Relaxed structures: Pnma Ir2Si(001) on Fm-3m TiN(100)

3 cells of Ir2Si(001) on 7 of TiN(100), with [110] along [01-3]; the film is strained by +4.2% and −4.2% in the plane and +0.5% along its normal. The learned potential PET-MAD placed the film on the substrate, for up to three pairs of terminations. DFT then relaxed up to 6 Å on each side of the interface, with the rest of the substrate held and the rest of the film rigid, and the same atoms of each slab alone.

The interface (48 Ir, 42 N, 24 Si and 42 Ti atoms), relaxed in r2SCAN+rVV10:
156
Lattice="2.9929 5.9858 0 -8.9787 2.9929 0 0 0 40.32" pbc="T T F"
N -8.977 2.993 6.841
N -5.984 2.993 6.841
N -2.991 2.993 6.841
N 0.001 2.993 6.841
N -5.984 5.985 6.841
N -2.991 5.985 6.841
N 0.001 5.985 6.841
Ti -1.496 1.494 7.023
Ti -7.482 4.487 7.023
Ti -4.489 4.487 7.023
Ti -1.496 4.487 7.023
Ti 1.497 4.487 7.023
Ti -4.489 7.48 7.023
Ti -1.496 7.48 7.023
N -1.497 1.495 9.004
Ti -5.988 2.991 9.024
Ti -2.995 2.991 9.024
Ti -0.002 2.991 9.024
N -7.482 4.488 9.004
N -4.49 4.488 9.004
N -1.497 4.488 9.004
N 1.496 4.488 9.004
Ti -5.988 5.984 9.024
Ti -2.995 5.984 9.024
Ti -0.002 5.984 9.024
Ti 2.991 5.984 9.024
N -4.49 7.481 9.004
N -1.497 7.481 9.004
Ti -1.499 1.496 11.104
N -5.986 2.992 11.134
N -2.993 2.992 11.134
N 0 2.992 11.134
Ti -7.485 4.489 11.104
Ti -4.492 4.489 11.104
Ti -1.499 4.489 11.104
Ti 1.494 4.489 11.104
N -5.986 5.984 11.134
N -2.993 5.985 11.134
N 0 5.984 11.134
N 2.992 5.984 11.134
Ti -4.492 7.482 11.104
Ti -1.499 7.482 11.104
N -4.497 1.501 13.207
N -1.499 1.5 13.192
Ti -5.989 2.995 13.235
Ti 0.008 3.004 13.249
N -7.481 4.489 13.242
N -4.493 4.496 13.248
N -1.498 4.496 13.203
N 1.498 4.492 13.207
Ti -5.983 5.989 13.232
Ti -0.006 5.989 13.217
N -4.488 7.486 13.245
Ti -3.003 2.996 13.251
Ti -2.991 6.001 13.252
Ti -5.986 8.973 13.265
Ti -4.502 1.538 15.33
Ti -1.496 1.492 15.283
Ti -1.507 4.523 15.309
Ti 1.497 4.451 15.321
N -0.003 5.991 15.334
N -8.976 2.994 15.37
N -5.992 2.997 15.433
N -2.992 3.014 15.371
N -0.003 2.991 15.361
Ti -7.432 4.479 15.364
Ti -4.52 4.523 15.378
N -5.989 5.991 15.404
N -2.997 6.003 15.412
Ti -4.495 7.469 15.381
N -1.512 1.495 17.321
N -4.463 1.552 17.338
Ti -2.914 2.99 17.427
Ti -0.06 2.978 17.443
N -4.518 4.526 17.447
N -1.477 4.495 17.359
N 1.496 4.48 17.382
Ti 2.869 6.013 17.394
N -7.473 4.478 17.472
Ti -2.861 6.01 17.595
Ti 0.007 5.977 17.562
N -4.543 7.475 17.569
Ti -5.876 3 17.784
Ti -6.082 5.973 17.784
Ir -7.886 4.09 19.526
Ir -4.088 4.699 19.458
Si -4.691 7.732 19.494
Ir -0.073 6.184 19.898
Si -3.728 2.507 20.038
Si 0.47 3.837 19.981
Ir -2.642 6.996 20.277
Ir -1.292 2.222 20.434
Ir -6.226 6.178 20.402
Ir 2.209 5.649 21.207
Ir -5.798 3.517 21.261
Ir -1.839 4.629 21.255
Si -7.996 4.173 22.02
Si -4.062 5.153 21.987
Ir 0.521 3.522 22.341
Si 0.02 6.101 22.295
Ir -4.472 7.458 22.286
Ir -3.381 2.466 22.352
Ir -1.085 1.405 23.431
Ir -6.142 5.384 23.401
Ir -2.143 6.4 23.444
Si -5.57 2.742 23.565
Si -1.598 3.753 23.585
Si -6.555 7.736 23.56
Ir -7.772 3.295 24.372
Ir -3.813 4.307 24.362
Ir 0.203 5.296 24.465
Ir -3.301 1.798 25.143
Ir 0.689 2.796 25.143
Ir -4.299 6.786 25.143
Si -1.083 1.221 25.923
Si -6.071 5.212 25.923
Si -2.081 6.209 25.923
Ir -5.632 2.889 26.098
Ir -1.642 3.887 26.098
Ir 2.349 4.885 26.098
Ir -7.936 3.983 27.267
Ir -3.945 4.981 27.267
Ir 0.045 5.979 27.267
Si -3.509 2.658 27.438
Si 0.482 3.656 27.438
Si -4.506 7.646 27.438
Ir -1.289 2.08 28.22
Ir -6.277 6.07 28.22
Ir -2.287 7.068 28.22
Ir -5.768 3.573 28.938
Ir -1.778 4.571 28.938
Ir 2.213 5.568 28.938
Si -7.979 4.138 29.763
Si -3.988 5.135 29.763
Si 0.002 6.133 29.763
Ir -3.444 2.489 29.939
Ir 0.546 3.486 29.939
Ir -4.442 7.477 29.939
Ir -1.124 1.379 31.018
Ir -6.112 5.37 31.018
Ir -2.122 6.368 31.018
Si -5.578 2.737 31.205
Si -1.588 3.735 31.205
Si -6.576 7.725 31.205
Ir -7.781 3.327 32.098
Ir -3.791 4.325 32.098
Ir 0.2 5.322 32.098
Ir -3.246 1.78 32.843
Ir 0.745 2.777 32.843
Ir -4.243 6.768 32.843
Si -0.991 1.136 33.462
Ir -5.561 2.759 33.537
Ir -1.57 3.757 33.537
Si -5.98 5.127 33.462
Si -1.989 6.124 33.462
Ir -6.559 7.747 33.537

The strained slab of Pnma Ir2Si(001) alone (48 Ir and 24 Si atoms), relaxed in r2SCAN+rVV10:
72
Lattice="2.9929 5.9858 0 -8.9787 2.9929 0 0 0 26.88" pbc="T T F"
Ir -7.96 4.079 6.55
Ir 0.021 6.074 6.55
Si -3.588 2.724 6.634
Si 0.402 3.722 6.634
Ir -3.969 5.077 6.55
Si -4.586 7.712 6.634
Ir -1.334 2.145 7.254
Ir -6.322 6.135 7.254
Ir -2.331 7.133 7.254
Ir -5.751 3.609 8.023
Ir -1.76 4.607 8.023
Ir 2.23 5.604 8.023
Si -7.968 4.19 8.881
Si -3.978 5.187 8.881
Si 0.013 6.185 8.881
Ir -3.417 2.545 9.099
Ir 0.574 3.542 9.099
Ir -4.415 7.533 9.099
Ir -1.114 1.43 10.188
Ir -6.102 5.421 10.188
Ir -2.112 6.419 10.188
Si -5.554 2.778 10.338
Si -1.564 3.776 10.338
Si -6.552 7.767 10.338
Ir -7.77 3.348 11.175
Ir -3.78 4.346 11.175
Ir 0.211 5.343 11.175
Ir -3.279 1.848 11.905
Ir 0.711 2.846 11.905
Ir -4.277 6.837 11.905
Si -1.061 1.271 12.685
Si -6.05 5.262 12.685
Si -2.059 6.259 12.685
Ir -5.611 2.939 12.86
Ir -1.62 3.937 12.86
Ir 2.371 4.935 12.86
Ir -7.914 4.033 14.029
Ir -3.924 5.031 14.029
Ir 0.067 6.029 14.029
Si -3.487 2.708 14.2
Si 0.504 3.706 14.2
Si -4.485 7.697 14.2
Ir -1.267 2.13 14.982
Ir -6.256 6.12 14.982
Ir -2.265 7.118 14.982
Ir -5.747 3.623 15.7
Ir -1.756 4.621 15.7
Ir 2.234 5.619 15.7
Si -7.957 4.188 16.525
Si -3.967 5.186 16.525
Si 0.024 6.183 16.525
Ir -3.422 2.539 16.701
Ir 0.568 3.537 16.701
Ir -4.42 7.527 16.701
Ir -1.102 1.43 17.78
Ir -6.09 5.42 17.78
Ir -2.1 6.418 17.78
Si -5.556 2.788 17.967
Si -1.566 3.785 17.967
Si -6.554 7.776 17.967
Ir -7.759 3.377 18.86
Ir -3.769 4.375 18.86
Ir 0.222 5.373 18.86
Ir -3.224 1.83 19.605
Ir 0.767 2.827 19.605
Ir -4.221 6.818 19.605
Si -0.97 1.186 20.224
Si -5.958 5.177 20.224
Si -1.967 6.175 20.224
Ir -5.539 2.809 20.299
Ir -1.549 3.807 20.299
Ir -6.537 7.798 20.299
